Relaxed structures: Zn0.625Cd0.375S0.4375Se0.5625/Zn0.625Cd0.375S0.4375Se0.375Te0.1875 on Zn0.625Cd0.375S0.4375Se0.375Te0.1875(001)

Each layer is strained to the substrate's lattice, and an alloy is one quasirandom cell.

Bulk Zn0.625Cd0.375S0.4375Se0.5625, strained in its (001) plane (6 Cd, 7 S, 9 Se and 10 Zn atoms), relaxed in r2SCAN+rVV10:
32
Lattice="8.1826 0 0 0 8.1826 0 0 0 11.1807" pbc="T T T"
Zn 4.007 4.14 0.703
Cd 4.034 8.127 0.701
Zn 0.08 4.204 0.767
Zn 0.077 8.054 0.772
S 2.06 4.131 2.049
Se 6.12 4.127 2.024
Se 6.239 8.155 2.136
S 1.948 8.151 2.158
Zn 2.007 2.079 3.296
Zn 6.171 2.08 3.401
Zn 2.075 6.109 3.354
Zn 6.1 6.109 3.459
S 4.06 6.149 4.602
Se 4.06 2.022 4.663
Se 0.024 6.048 4.733
Se 0.028 2.147 4.79
Zn 0.013 4.136 6.226
Cd 4.09 4.173 6.175
Cd 4.024 8.082 6.233
Cd 0.052 8.155 6.3
Se 1.952 4.22 7.693
Se 6.239 4.227 7.692
S 2.064 8.033 7.839
Se 6.106 8.069 7.841
Cd 2.064 2.027 9.115
Cd 6.12 2.108 9.228
Zn 2.018 6.145 9.218
Zn 6.168 6.1 9.287
S 4.066 6.008 10.448
S 0.033 6.134 10.564
S 4.052 2.167 10.655
Se 0.042 2.037 10.768

Bulk Zn0.625Cd0.375S0.4375Se0.375Te0.1875, strained in its (001) plane (6 Cd, 7 S, 6 Se, 3 Te and 10 Zn atoms), relaxed in r2SCAN+rVV10:
32
Lattice="8.1826 0 0 0 8.1826 0 0 0 11.5244" pbc="T T T"
Zn 8.133 0.211 0.736
Zn 4.13 0.161 0.772
Zn 0.018 3.885 0.793
Zn 4.064 3.926 0.831
S 6.144 0.12 1.992
S 6.145 3.974 1.984
Se 2.025 0.196 2.101
S 2.026 3.871 2.083
Cd 6.136 6.135 3.302
Cd 2.052 6.063 3.367
Zn 2.018 2.114 3.644
Cd 6.199 2.053 3.652
S 3.982 2.077 4.885
Se 4.116 6.11 4.986
S 0.135 2.074 5.093
Te 8.16 6.121 5.201
Cd 4.03 0.099 6.449
Zn 0.05 0.208 6.511
Cd 4.108 3.985 6.533
Zn 8.168 3.889 6.584
Se 6.226 0.202 7.907
S 6.247 3.865 7.912
Se 1.947 0.075 8.058
Se 1.95 4.025 8.055
Cd 6.173 6.07 9.15
Zn 1.996 6.141 9.307
Zn 1.962 2.055 9.536
Zn 6.227 2.106 9.463
Se 4.112 2.066 10.772
S 8.163 2.067 10.834
Te 4.032 6.121 10.912
Te 0.046 6.125 10.982

A superlattice of the two layers (16 Cd, 22 S, 22 Se, 4 Te and 32 Zn atoms), relaxed in r2SCAN:
96
Lattice="8.1826 0 0 0 8.1826 0 0 0 34.0576" pbc="T T T"
Cd 4.008 0.053 0.669
Zn 0.101 0.167 0.75
Zn 4.003 4.008 0.672
Zn 0.088 3.949 0.754
Se 6.117 4.029 2.019
Se 6.236 0.056 2.111
S 2.066 4.052 2.058
S 1.948 0.041 2.177
Zn 2.065 6.107 3.316
Zn 2.024 2.079 3.401
Zn 6.11 6.111 3.364
Zn 6.158 2.072 3.505
S 4.073 6.15 4.569
Se 0.013 6.043 4.716
Se 4.063 2.023 4.779
Se 0.028 2.142 4.873
Cd 4.099 4.218 6.229
Zn 0.014 4.159 6.274
Cd 4.035 8.037 6.289
Cd 0.049 8.119 6.349
Se 1.952 4.233 7.757
Se 6.247 4.235 7.765
S 2.064 8.034 7.904
Se 6.114 8.064 7.918
Cd 2.052 2.033 9.2
Cd 6.134 2.111 9.318
Zn 2.015 6.153 9.299
Zn 6.177 6.1 9.377
S 4.066 6.008 10.527
S 4.052 2.176 10.746
S 0.039 6.138 10.669
Se 0.046 2.037 10.899
Zn 4.006 4.153 11.988
Cd 4.044 8.123 11.968
Zn 0.087 4.222 12.082
Zn 0.079 8.042 12.097
Se 6.111 4.165 13.333
S 2.075 4.156 13.374
S 1.98 8.121 13.465
Se 6.215 8.114 13.454
Zn 2.028 2.066 14.572
Zn 6.149 2.084 14.646
Zn 2.117 6.116 14.748
Zn 6.058 6.096 14.859
Se 4.071 2.05 15.963
Se 0.015 2.074 15.996
Se 0.03 6.103 16.105
S 4.055 6.113 16.129
Zn 4.111 8.175 17.343
Zn 8.152 0.031 17.372
Zn 4.058 4.074 17.396
Zn 0.026 4.049 17.451
S 6.126 0.046 18.586
S 6.122 4.04 18.596
Se 2.043 0.131 18.729
S 2.05 3.944 18.711
Cd 6.125 6.137 20.012
Cd 2.073 6.066 20.1
Cd 6.177 2.044 20.198
Zn 2.03 2.116 20.221
S 3.983 2.073 21.509
S 0.121 2.073 21.691
Se 4.128 6.108 21.719
Te 8.159 6.122 21.896
Cd 4.029 0.128 23.134
Zn 0.047 0.234 23.172
Cd 4.103 3.95 23.219
Zn 8.168 3.862 23.24
Se 6.233 0.209 24.593
S 6.255 3.861 24.6
Se 1.936 0.087 24.744
Se 1.938 4.016 24.748
Cd 6.185 6.07 25.851
Zn 1.985 6.147 26.01
Zn 6.236 2.104 26.16
Zn 1.95 2.052 26.25
Se 4.116 2.064 27.474
S 8.155 2.062 27.569
Te 4.032 6.124 27.618
Te 0.044 6.135 27.717
Zn 4.141 0.169 29.014
Zn 8.117 0.217 29.031
Zn 0.014 3.886 29.06
Zn 4.067 3.919 29.065
S 6.12 0.132 30.299
S 2.036 3.859 30.339
S 6.132 3.965 30.255
Se 2.05 0.222 30.369
Cd 2.09 6.069 31.593
Cd 6.091 6.122 31.595
Zn 2.029 2.126 31.948
Cd 6.161 2.079 31.98
S 3.961 2.161 33.289
Se 4.084 6.016 33.312
S 0.135 2.064 33.394
Te 0.008 6.147 33.4
